Relaxed surfaces of ScFeSi (Pnma)

Miller indices refer to the conventional cell with roughly a = 6.5 Å, b = 4.0 Å, c = 6.6 Å. A slab's termination, or an adsorbate's site, needn't be the most stable one. Unless it was free, the lattice is the bulk crystal's, which may come from another functional.

A (101) slab (12 Fe, 12 Sc and 12 Si atoms), relaxed in PBEsol:
36
Lattice="4.0276 0 0 0 9.2024 0 0 0 27.0865" pbc="T T F"
Si 3.021 1.81 7.578
Sc 1.007 3.874 7.634
Sc 3.021 8.293 7.572
Fe 1.007 6.579 8.184
Fe 1.007 1.35 8.412
Si 3.021 5.565 8.427
Fe 3.021 3.352 9.229
Si 1.007 8.438 9.442
Fe 3.021 7.392 9.946
Sc 3.021 0.842 10.347
Si 1.007 2.701 10.304
Sc 1.007 5.545 10.395
Sc 3.021 3.625 12.029
Si 3.021 6.46 12.12
Sc 1.007 8.39 12.24
Fe 1.007 1.87 12.545
Si 3.021 0.87 13.142
Fe 1.007 5.898 13.118
Si 1.007 3.686 13.944
Fe 3.021 7.86 13.968
Fe 3.021 2.685 14.542
Sc 3.021 5.368 14.846
Si 1.007 7.298 14.967
Sc 1.007 0.931 15.058
Sc 1.007 3.714 16.74
Sc 3.021 8.212 16.691
Si 3.021 1.854 16.782
Fe 1.007 6.366 17.14
Si 3.021 5.32 17.645
Fe 1.007 1.203 17.857
Fe 3.021 3.206 18.675
Si 1.007 8.193 18.659
Fe 3.021 7.179 18.902
Sc 3.021 0.682 19.453
Si 1.007 2.746 19.509
Sc 1.007 5.464 19.515

A (112) slab (20 Fe, 20 Sc and 20 Si atoms), relaxed in PBEsol:
60
Lattice="7.625 0 0 -3.3702 9.4629 0 0 0 25.6749" pbc="T T F"
Fe 0.733 0.2 7.628
Si -1.229 5.273 7.624
Si 3.66 7.882 7.768
Sc 2.583 2.22 7.87
Sc 0.958 6.813 7.883
Fe 5.697 3.202 8.214
Fe 0.672 4.193 8.273
Sc 5.394 0.503 8.431
Sc 3.833 5.115 8.475
Si -0.682 9.066 8.547
Fe -1.994 7.183 8.646
Si -0.031 2.075 8.679
Fe 2.829 7.207 9.745
Si 4.304 2.84 9.961
Si 1.545 5.318 10.08
Sc -2.908 9.28 10.13
Sc -1.084 4.454 10.219
Fe 3.522 0.728 10.412
Fe 6.25 1.741 10.561
Sc -0.168 7.495 10.748
Si 4.816 6.612 10.812
Sc 1.688 2.675 10.86
Si 2.089 9.079 11.031
Fe 3.497 4.723 11.112
Fe 0.756 4.765 12.18
Si 2.198 0.359 12.298
Si -0.578 2.887 12.465
Sc 2.576 6.782 12.476
Sc 4.439 1.956 12.597
Fe -2.003 7.712 12.763
Fe 0.76 8.742 12.912
Sc 5.313 5.035 13.078
Sc 7.177 0.209 13.199
Si 2.705 4.104 13.21
Si -0.071 6.632 13.377
Fe 1.371 2.226 13.495
Fe 6.255 2.268 14.563
Si 4.294 7.375 14.643
Sc 0.439 4.316 14.815
Si 4.937 0.379 14.863
Sc -1.074 8.959 14.927
Fe 3.503 5.25 15.114
Fe -1.395 6.263 15.263
Sc 3.212 2.537 15.456
Sc 1.665 7.174 15.545
Si 0.582 1.673 15.595
Si 5.448 4.151 15.714
Fe 3.554 9.247 15.93
Si 2.159 4.916 16.996
Fe 0.751 9.271 17.029
Si -0.561 7.388 17.128
Sc 5.92 1.876 17.2
Sc 4.358 6.488 17.244
Fe 1.455 2.798 17.401
Fe 4.056 3.789 17.461
Sc 1.17 0.178 17.792
Sc -0.455 4.771 17.805
Si 2.722 8.572 17.907
Fe 1.395 6.791 18.047
Si 3.356 1.718 18.051

A (211) slab (20 Fe, 20 Sc and 20 Si atoms), relaxed in PBEsol:
60
Lattice="7.6802 0 0 3.4559 9.432 0 0 0 26.1223" pbc="T T F"
Si 4.921 3.012 7.852
Sc 6.647 0.865 8.163
Sc 8.421 5.429 8.242
Si 1.132 2.761 8.31
Sc 4.869 5.697 8.301
Sc 3.207 0.937 8.549
Fe 2.967 3.989 8.462
Fe 2.685 7.207 8.494
Si 4.587 8.449 8.489
Fe 6.599 7.212 8.721
Si 8.496 8.303 8.909
Fe 6.778 3.311 9.148
Fe 0.897 1 9.739
Si 2.826 5.657 10.155
Si 6.665 5.333 10.415
Sc 4.337 3.334 10.508
Fe 8.493 6.753 10.606
Fe 4.701 0.219 10.715
Si 6.559 1.678 10.784
Sc 6.069 8.008 10.836
Sc 10.626 8.342 10.786
Sc 8.82 3.566 10.935
Si 2.699 1.262 11.282
Fe 4.688 5.866 11.579
Fe 6.463 3.623 12.055
Si 8.462 8.186 12.49
Sc 2.268 5.897 12.88
Sc 0.524 1.021 13.015
Si 4.547 7.727 13.023
Sc 5.044 1.473 13.108
Fe 2.593 2.693 13.063
Si 4.477 4.199 13.1
Fe 6.431 9.233 13.059
Sc 6.756 6.029 13.243
Si 8.242 3.739 13.632
Fe 10.241 8.302 14.067
Fe 4.336 6.059 14.543
Si 2.869 1.232 14.84
Sc 7.884 8.359 15.188
Si 6.69 0.816 15.339
Sc 6.078 3.584 15.336
Sc 2.955 3.918 15.287
Fe 0.867 2.275 15.407
Fe 8.211 5.173 15.517
Sc 4.687 8.592 15.614
Si 10.039 6.593 15.707
Si 6.198 6.268 15.967
Fe 4.671 1.494 16.383
Fe 9.926 8.614 16.974
Si 8.208 3.623 17.213
Fe 2.425 4.713 17.401
Sc 2.361 1.556 17.573
Si 4.437 3.476 17.633
Fe 6.339 4.718 17.628
Fe 6.057 7.937 17.661
Sc 4.155 6.229 17.822
Si 7.892 9.165 17.812
Sc 8.283 6.496 17.881
Sc 6.601 1.629 17.96
Si 4.103 8.914 18.27

A (010) slab (12 Fe, 12 Sc and 12 Si atoms), relaxed in PBEsol:
36
Lattice="6.4745 0 0 0 6.5394 0 0 0 24.9691" pbc="T T F"
Si 1.225 4.001 7.445
Si 4.462 5.809 7.445
Sc 0.129 1.277 7.492
Sc 3.366 1.993 7.492
Fe 5.466 3.751 7.585
Fe 2.229 6.059 7.585
Fe 4.214 0.422 9.43
Fe 0.977 2.848 9.43
Si 1.928 0.707 9.491
Si 5.165 2.563 9.491
Sc 3.12 4.526 9.473
Sc 6.357 5.283 9.473
Sc 0.089 1.243 11.486
Sc 3.326 2.027 11.486
Fe 5.501 3.66 11.487
Si 1.298 3.985 11.471
Si 4.536 5.824 11.471
Fe 2.263 6.149 11.487
Fe 4.211 0.391 13.482
Si 1.939 0.716 13.498
Si 5.176 2.554 13.498
Fe 0.974 2.879 13.482
Sc 3.149 4.513 13.484
Sc 6.386 5.296 13.484
Sc 0.117 1.256 15.496
Sc 3.355 2.013 15.496
Fe 5.498 3.692 15.539
Si 1.309 3.976 15.478
Si 4.546 5.833 15.478
Fe 2.26 6.117 15.539
Fe 4.246 0.481 17.384
Fe 1.009 2.789 17.384
Si 2.013 0.731 17.524
Si 5.25 2.539 17.524
Sc 3.109 4.546 17.477
Sc 6.346 5.263 17.477

A (302) slab (24 Fe, 24 Sc and 24 Si atoms), relaxed in PBEsol:
72
Lattice="4.0276 0 0 0 23.5064 0 0 0 26.8509" pbc="T T F"
Si 3.021 2.335 7.551
Sc 1.007 4.5 7.979
Fe 1.007 1.993 8.359
Si 1.007 23.24 8.533
Sc 3.021 8.82 8.766
Sc 1.007 20.593 9.024
Si 3.021 5.996 9.117
Fe 1.007 7.033 9.062
Fe 3.021 22.18 9.218
Si 3.021 11.503 9.286
Fe 3.021 3.685 9.44
Sc 1.007 13.52 9.728
Sc 3.021 1.019 10.039
Fe 1.007 10.9 10.032
Si 1.007 2.89 10.421
Sc 3.021 17.9 10.524
Si 1.007 8.626 10.629
Fe 1.007 16.062 10.736
Si 3.021 15.02 10.827
Si 3.021 20.651 10.938
Fe 3.021 7.503 10.969
Sc 1.007 5.642 11.079
Fe 3.021 12.709 11.207
Sc 1.007 22.533 11.459
Fe 1.007 19.851 11.719
Sc 3.021 10.046 11.785
Si 1.007 11.887 12.144
Sc 3.021 3.443 12.262
Fe 1.007 1.587 12.384
Si 1.007 17.585 12.374
Si 3.021 0.483 12.738
Fe 3.021 16.483 12.678
Sc 1.007 14.645 12.787
Si 3.021 6.196 12.967
Fe 3.021 21.627 13.028
Sc 1.007 8.025 13.35
Sc 3.021 19.048 13.501
Fe 1.007 5.446 13.823
Si 1.007 20.878 13.883
Si 1.007 3.084 14.112
Sc 3.021 12.428 14.064
Fe 1.007 10.59 14.173
Fe 3.021 1.979 14.467
Si 3.021 9.488 14.477
Sc 1.007 0.124 14.589
Si 3.021 15.186 14.707
Fe 3.021 7.222 15.132
Sc 1.007 17.027 15.066
Sc 3.021 4.54 15.392
Fe 1.007 14.364 15.644
Sc 3.021 21.431 15.772
Si 1.007 6.422 15.913
Fe 1.007 19.571 15.882
Si 1.007 12.053 16.024
Fe 3.021 11.011 16.115
Si 3.021 18.447 16.221
Sc 1.007 9.173 16.327
Si 3.021 0.677 16.43
Sc 1.007 2.547 16.812
Fe 3.021 16.174 16.819
Sc 3.021 13.553 17.123
Fe 1.007 23.388 17.411
Fe 1.007 4.893 17.633
Si 1.007 15.57 17.565
Si 1.007 21.077 17.734
Sc 3.021 6.48 17.827
Fe 3.021 20.04 17.789
Sc 1.007 18.253 18.085
Si 3.021 3.834 18.318
Fe 3.021 1.573 18.492
Sc 3.021 22.573 18.872
Si 1.007 1.232 19.3

A (203) slab (24 Fe, 24 Sc and 24 Si atoms), relaxed in PBEsol with the first 30 atoms held:
72
Lattice="4.0276 0 0 0 23.4165 0 0 0 27.0424" pbc="T T F"
Si 3.021 10.237 11.342
Sc 1.007 19.683 11.399
Sc 3.021 3.734 11.551
Si 1.007 13.18 11.609
Si 1.007 16.897 11.884
Fe 1.007 6.153 12.161
Sc 3.021 15.009 12.194
Fe 1.007 2.091 12.399
Fe 3.021 12.303 12.36
Fe 3.021 8.24 12.597
Sc 1.007 22.801 12.565
Si 3.021 20.913 12.874
Si 3.021 1.214 13.15
Sc 1.007 10.66 13.207
Si 1.007 4.157 13.417
Sc 3.021 18.127 13.359
Si 1.007 7.874 13.692
Sc 3.021 5.986 14.002
Fe 1.007 20.547 13.969
Fe 3.021 3.28 14.168
Fe 1.007 16.484 14.207
Sc 1.007 13.778 14.373
Fe 3.021 22.634 14.405
Si 3.021 11.89 14.682
Sc 1.007 1.637 15.015
Si 3.021 15.607 14.958
Sc 3.021 9.104 15.168
Si 1.007 18.55 15.225
Si 1.007 22.267 15.5
Fe 1.007 11.524 15.777
Si 3.021 1.112 7.611
Sc 3.021 21.81 8.029
Fe 1.007 0.849 8.475
Sc 1.007 17.483 9.02
Fe 1.007 20.247 9.009
Fe 3.021 2.834 9.065
Si 3.021 15.442 9.363
Si 3.021 19.305 9.452
Sc 1.007 5.141 9.663
Sc 3.021 12.743 9.838
Si 1.007 22.335 9.813
Si 1.007 2.481 10.091
Fe 1.007 15.169 10.294
Sc 3.021 0.695 10.435
Fe 3.021 21.407 10.548
Fe 3.021 17.291 10.685
Fe 1.007 11.132 10.754
Sc 1.007 8.417 10.852
Si 3.021 6.466 11.077
Sc 3.021 20.377 15.76
Fe 1.007 7.419 16.015
Fe 3.021 17.712 15.975
Sc 1.007 4.743 16.136
Fe 3.021 13.608 16.25
Si 3.021 2.914 16.508
Si 3.021 6.502 16.73
Sc 1.007 16.009 16.738
Sc 3.021 0.091 17.002
Si 1.007 9.527 17.073
Si 1.007 13.325 17.184
Sc 3.021 11.334 17.523
Fe 3.021 8.591 17.563
Fe 1.007 2.504 17.671
Sc 1.007 19.131 17.852
Fe 1.007 21.757 17.869
Fe 3.021 4.609 18.115
Si 3.021 20.913 18.433
Sc 1.007 7.008 18.511
Si 1.007 0.465 18.871
Si 1.007 4.326 19.019
Sc 3.021 2.255 19.305
Fe 3.021 22.912 19.36

A (013) slab (24 Fe, 24 Sc and 24 Si atoms), relaxed in PBEsol:
72
Lattice="6.4745 0 0 0 13.739 0 0 0 25.1666" pbc="T T F"
Sc 0.067 0.108 7.549
Sc 3.17 6.977 7.549
Si 5.123 2.578 7.685
Si 4.589 9.448 7.685
Fe 5.505 4.795 7.805
Fe 4.207 11.664 7.805
Fe 0.848 2.648 8
Si 1.249 4.921 7.978
Fe 2.389 9.518 8
Si 1.988 11.79 7.978
Sc 3.267 0.448 8.171
Sc 6.445 7.318 8.171
Sc 3.127 3.469 9.322
Sc 0.11 10.339 9.322
Fe 5.424 1.245 9.513
Fe 4.288 8.114 9.513
Si 4.552 5.828 9.598
Si 5.16 12.698 9.598
Fe 2.254 6.006 9.777
Fe 0.983 12.876 9.777
Si 1.273 1.439 9.868
Si 1.965 8.309 9.868
Sc 6.385 3.831 10.059
Sc 3.327 10.7 10.059
Sc 0.113 6.805 11.296
Sc 3.125 13.675 11.296
Si 4.53 2.315 11.473
Fe 4.211 4.604 11.508
Si 5.182 9.185 11.473
Fe 5.5 11.474 11.508
Fe 2.247 2.471 11.756
Si 1.947 4.773 11.772
Fe 0.99 9.341 11.756
Si 1.29 11.642 11.772
Sc 6.359 0.293 11.957
Sc 3.353 7.162 11.957
Sc 0.116 3.249 13.209
Sc 3.122 10.119 13.209
Fe 4.227 1.071 13.411
Si 5.185 5.639 13.394
Fe 5.484 7.94 13.411
Si 4.527 12.508 13.394
Si 1.945 1.227 13.693
Fe 0.974 5.807 13.658
Si 1.293 8.096 13.693
Fe 2.263 12.677 13.658
Sc 3.35 3.606 13.871
Sc 6.362 10.476 13.871
Sc 3.147 6.581 15.107
Sc 0.09 13.45 15.107
Si 5.202 2.103 15.298
Si 4.51 8.972 15.298
Fe 5.492 4.405 15.389
Fe 4.22 11.275 15.389
Si 1.315 4.583 15.568
Si 1.922 11.453 15.568
Fe 1.051 2.298 15.654
Fe 2.187 9.167 15.654
Sc 3.348 0.073 15.845
Sc 6.364 6.942 15.845
Sc 3.207 3.094 16.995
Sc 0.03 9.963 16.995
Fe 5.627 0.894 17.167
Si 4.486 5.491 17.189
Fe 4.085 7.763 17.167
Si 5.226 12.36 17.189
Fe 2.268 5.617 17.362
Fe 0.97 12.487 17.362
Si 1.352 0.964 17.482
Si 1.885 7.833 17.482
Sc 6.407 3.434 17.618
Sc 3.305 10.304 17.618

A (212) slab (24 Fe, 24 Sc and 24 Si atoms), relaxed in PBEsol:
72
Lattice="9.2024 0 0 4.5553 9.2766 0 0 0 26.6162" pbc="T T F"
Si 8.251 2.777 7.49
Sc 10.001 4.85 7.768
Si 1.844 0.152 8.168
Sc 8.206 0.188 8.181
Fe 7.242 4.665 8.164
Fe 1.124 2.268 8.272
Sc 5.51 6.728 8.531
Fe 3.223 4.559 8.561
Si 11.971 6.748 8.586
Fe 6.48 2.122 8.766
Sc 3.712 1.925 8.984
Si 5.377 4.084 9.211
Si 8.274 6.248 9.437
Sc 9.888 8.465 9.619
Fe 7.218 8.279 9.908
Si 1.838 3.596 10.067
Sc 8.216 3.56 10.118
Fe 10.474 5.89 10.1
Fe 12.386 8.041 10.398
Sc 0.886 1.038 10.555
Si 7.266 0.985 10.6
Fe 6.413 5.575 10.672
Sc 3.743 5.363 11
Si 5.392 7.593 11.17
Si 3.685 0.477 11.424
Sc 5.362 2.679 11.654
Fe 2.691 2.496 11.959
Si 11.037 7.089 12.023
Sc 8.197 7.067 12.105
Fe 5.884 0.046 12.159
Fe 7.849 2.222 12.461
Sc 10.121 4.515 12.518
Si 7.303 4.478 12.582
Fe 6.427 9.051 12.663
Sc 12.928 8.869 12.986
Si 10.065 1.813 13.173
Si 3.693 3.966 13.443
Sc 5.385 6.187 13.63
Si 6.455 1.302 14.034
Fe 11.886 6.005 13.953
Sc 3.637 1.264 14.098
Fe 5.909 3.557 14.155
Fe 7.874 5.733 14.457
Sc 10.116 7.989 14.511
Si 7.276 7.967 14.593
Fe 1.864 3.283 14.657
Sc 8.396 3.1 14.963
Si 10.072 5.302 15.192
Si 3.719 7.463 15.446
Sc 0.812 0.416 15.616
Fe 7.345 0.205 15.945
Si 6.491 4.794 16.016
Sc 3.669 4.741 16.061
Fe 5.927 7.015 16.219
Si 2.717 2.183 16.549
Sc 5.542 2.219 16.498
Fe 7.839 9.166 16.516
Fe 11.095 6.776 16.708
Sc 8.425 6.591 16.997
Si 10.039 8.808 17.179
Si 8.381 1.695 17.405
Sc 10.046 3.854 17.632
Fe 7.278 3.658 17.85
Si 6.342 8.308 18.03
Fe 1.333 1.221 18.056
Sc 12.803 8.328 18.085
Fe 3.432 3.512 18.344
Sc 5.551 5.591 18.435
Si 11.913 5.627 18.448
Fe 6.516 1.114 18.453
Sc 3.756 0.929 18.849
Si 5.507 3.002 19.126

A (103) slab (20 Fe, 20 Sc and 20 Si atoms), relaxed in PBEsol:
60
Lattice="4.0276 0 0 0 20.4949 0 0 0 25.3375" pbc="T T F"
Si 3.021 0.031 7.678
Fe 1.007 10.713 8.018
Sc 1.007 4.356 8.449
Si 1.007 12.885 8.403
Fe 3.021 2.07 8.609
Sc 3.021 14.764 8.559
Fe 1.007 20.492 8.592
Sc 1.007 8.012 8.736
Si 3.021 9.877 8.739
Sc 3.021 18.041 8.783
Fe 3.021 12.204 9.138
Si 3.021 6.075 9.401
Si 1.007 1.981 9.711
Fe 1.007 16.617 9.984
Fe 3.021 8.196 10.4
Sc 1.007 10.726 10.429
Si 1.007 18.92 10.377
Sc 3.021 0.351 10.518
Fe 1.007 6.08 10.46
Sc 3.021 3.589 10.711
Sc 1.007 14.11 10.866
Si 3.021 16.021 10.962
Fe 3.021 18.276 11.353
Si 3.021 12.331 11.526
Si 1.007 8.117 11.601
Fe 1.007 2.235 12.031
Si 1.007 4.525 12.327
Sc 3.021 6.404 12.393
Fe 3.021 14.383 12.633
Sc 1.007 16.932 12.622
Sc 3.021 9.699 12.716
Fe 1.007 12.248 12.704
Sc 1.007 20.227 12.945
Si 3.021 1.611 13.01
Fe 3.021 3.901 13.307
Si 3.021 18.514 13.736
Si 1.007 14.3 13.811
Fe 1.007 8.355 13.985
Si 1.007 10.61 14.375
Sc 3.021 12.521 14.472
Sc 1.007 2.547 14.627
Sc 1.007 5.785 14.82
Fe 3.021 0.056 14.878
Sc 3.021 15.905 14.908
Fe 1.007 18.435 14.937
Si 3.021 7.711 14.961
Fe 3.021 10.014 15.354
Si 3.021 4.155 15.627
Si 1.007 0.062 15.937
Fe 1.007 14.427 16.2
Sc 1.007 8.59 16.554
Si 1.007 16.754 16.599
Sc 3.021 18.619 16.602
Fe 1.007 4.066 16.728
Fe 3.021 6.139 16.746
Sc 1.007 11.867 16.778
Sc 3.021 1.781 16.889
Si 3.021 13.746 16.934
Fe 3.021 15.918 17.319
Si 1.007 6.105 17.659

A (102) slab (16 Fe, 16 Sc and 16 Si atoms), relaxed in PBEsol with the first 20 atoms held:
48
Lattice="4.0276 0 0 0 14.5066 0 0 0 27.1374" pbc="T T F"
Si 3.021 1.413 11.223
Si 3.021 12.197 11.413
Sc 3.021 6.254 11.474
Fe 3.021 3.59 11.976
Sc 3.021 9.493 12.242
Fe 1.007 11.97 12.545
Fe 3.021 14.095 12.718
Sc 1.007 2.065 13.022
Fe 1.007 7.969 13.287
Sc 1.007 5.304 13.789
Si 1.007 13.868 13.85
Si 1.007 10.146 14.04
Si 3.021 7.193 14.142
Si 3.021 3.47 14.332
Sc 3.021 12.034 14.393
Fe 3.021 9.369 14.895
Sc 3.021 0.766 15.16
Fe 1.007 3.243 15.464
Fe 3.021 5.368 15.637
Sc 1.007 7.845 15.94
Fe 1.007 11.084 7.66
Sc 1.007 8.352 8.059
Si 3.021 10.184 8.267
Si 1.007 13.181 8.336
Si 3.021 6.344 8.604
Sc 3.021 0.511 8.689
Fe 3.021 12.416 9
Sc 3.021 3.744 9.405
Fe 1.007 6.179 9.554
Fe 3.021 8.318 9.717
Sc 1.007 10.781 10.076
Fe 1.007 2.152 10.373
Si 1.007 8.048 10.926
Sc 1.007 14.041 10.921
Si 1.007 4.377 11.108
Fe 1.007 13.668 16.219
Sc 1.007 11.002 16.669
Si 1.007 5.189 16.755
Si 1.007 1.405 16.988
Si 3.021 12.848 17.069
Sc 3.021 3.26 17.215
Si 3.021 9.271 17.233
Fe 3.021 0.523 17.582
Sc 3.021 6.683 17.987
Fe 1.007 9.058 18.297
Fe 3.021 11.091 18.63
Sc 1.007 13.602 18.759
Si 1.007 10.954 19.518

A (201) slab (16 Fe, 16 Sc and 16 Si atoms), relaxed in PBEsol:
48
Lattice="4.0276 0 0 0 14.5937 0 0 0 26.5557" pbc="T T F"
Si 3.021 2.677 7.505
Sc 1.007 4.781 8.186
Si 1.007 14.572 8.177
Fe 1.007 2.241 8.268
Sc 1.007 11.886 8.354
Fe 3.021 13.439 8.726
Fe 3.021 3.797 9.538
Si 3.021 6.138 9.479
Fe 1.007 7.189 9.521
Sc 3.021 9.039 9.515
Sc 3.021 1.081 9.825
Si 3.021 11.727 10.265
Si 1.007 2.895 10.42
Fe 1.007 10.849 10.949
Sc 1.007 13.531 11.002
Si 1.007 8.524 11.319
Sc 1.007 5.55 11.386
Fe 3.021 7.392 11.493
Fe 1.007 1.367 12.218
Sc 3.021 3.222 12.315
Si 3.021 0.228 12.444
Fe 3.021 12.446 12.46
Sc 3.021 9.83 12.614
Si 1.007 11.598 13.22
Si 3.021 5.868 13.336
Sc 1.007 7.636 13.942
Si 1.007 2.645 14.112
Fe 1.007 5.02 14.095
Sc 1.007 14.244 14.241
Fe 3.021 1.506 14.337
Fe 1.007 10.074 15.063
Si 3.021 8.942 15.237
Sc 3.021 11.916 15.17
Sc 3.021 3.935 15.554
Fe 3.021 6.617 15.607
Si 3.021 14.571 16.136
Si 1.007 5.74 16.291
Sc 1.007 1.791 16.731
Sc 1.007 8.427 17.04
Fe 3.021 10.277 17.035
Fe 1.007 13.669 17.017
Si 1.007 11.329 17.077
Fe 1.007 4.027 17.83
Sc 3.021 5.58 18.202
Fe 3.021 0.632 18.288
Si 3.021 2.895 18.378
Sc 3.021 12.686 18.37
Si 1.007 0.195 19.051

A (113) slab (24 Fe, 24 Sc and 24 Si atoms), relaxed in PBEsol with the first 28 atoms held:
72
Lattice="7.625 0 0 -1.2428 12.1666 0 0 0 25.872" pbc="T T F"
Fe 3.498 4.707 10.963
Si 4.823 6.61 11.069
Sc -0.173 7.518 11.126
Si 2.181 0.238 11.253
Fe 0.136 10.227 11.321
Fe 2.876 11.222 11.64
Si 2.074 9.045 11.708
Sc 4.427 1.764 11.835
Si 7.057 2.673 11.892
Fe 0.757 4.576 11.999
Sc 5.933 12.073 12.101
Sc 2.576 6.493 12.699
Fe 1.37 1.823 12.801
Si 2.695 3.726 12.908
Sc 5.325 4.634 12.964
Si 6.436 9.521 13.091
Fe 5.634 7.344 13.159
Si -0.054 6.161 13.547
Fe 0.749 8.338 13.479
Sc 1.057 11.047 13.673
Si 3.687 11.956 13.73
Fe 6.255 1.692 13.837
Sc 3.806 9.189 13.939
Sc 0.449 3.609 14.537
Fe 5.625 11.105 14.639
Si 0.568 0.842 14.746
Sc 3.198 1.751 14.803
Si 4.308 6.637 14.929
Sc 5.042 1.299 7.626
Si 6.31 5.971 7.653
Fe 5.774 3.773 7.84
Si 0.028 2.67 8.062
Fe 0.602 4.874 8.107
Sc 0.907 7.43 8.218
Si 3.638 8.464 8.286
Sc 3.74 5.57 8.419
Fe 4.934 10.281 8.467
Sc 0.503 0.046 9.047
Fe 5.591 7.621 9.042
Si -0.723 9.504 9.272
Sc 2.028 10.438 9.311
Si 4.333 3.135 9.464
Fe 3.596 0.937 9.591
Fe 6.332 1.859 9.743
Si 4.243 11.903 9.897
Sc 6.546 4.666 10.018
Si 1.545 5.536 10.083
Fe 2.843 7.431 10.115
Sc 1.707 2.793 10.205
Sc 4.691 9.379 10.87
Fe 3.523 4.471 14.989
Fe 6.239 5.441 15.341
Si 5.457 3.272 15.378
Si 1.556 9.057 15.546
Sc 6.528 8.133 15.565
Sc 1.684 6.299 15.751
Fe 2.875 10.996 15.763
Sc 5.904 0.744 16.374
Fe 3.511 8.253 16.492
Si 4.842 10.056 16.486
Sc -0.139 11.078 16.629
Fe 1.405 1.653 16.753
Si 2.184 3.781 16.76
Fe 4.069 2.589 17.03
Si 3.288 0.456 17.197
Sc 4.415 5.291 17.321
Si -0.497 6.147 17.353
Fe 0.874 8.016 17.455
Sc 7.191 3.443 17.565
Sc 2.473 9.921 18.047
Fe 1.426 5.392 18.157
Si 2.741 7.165 18.307
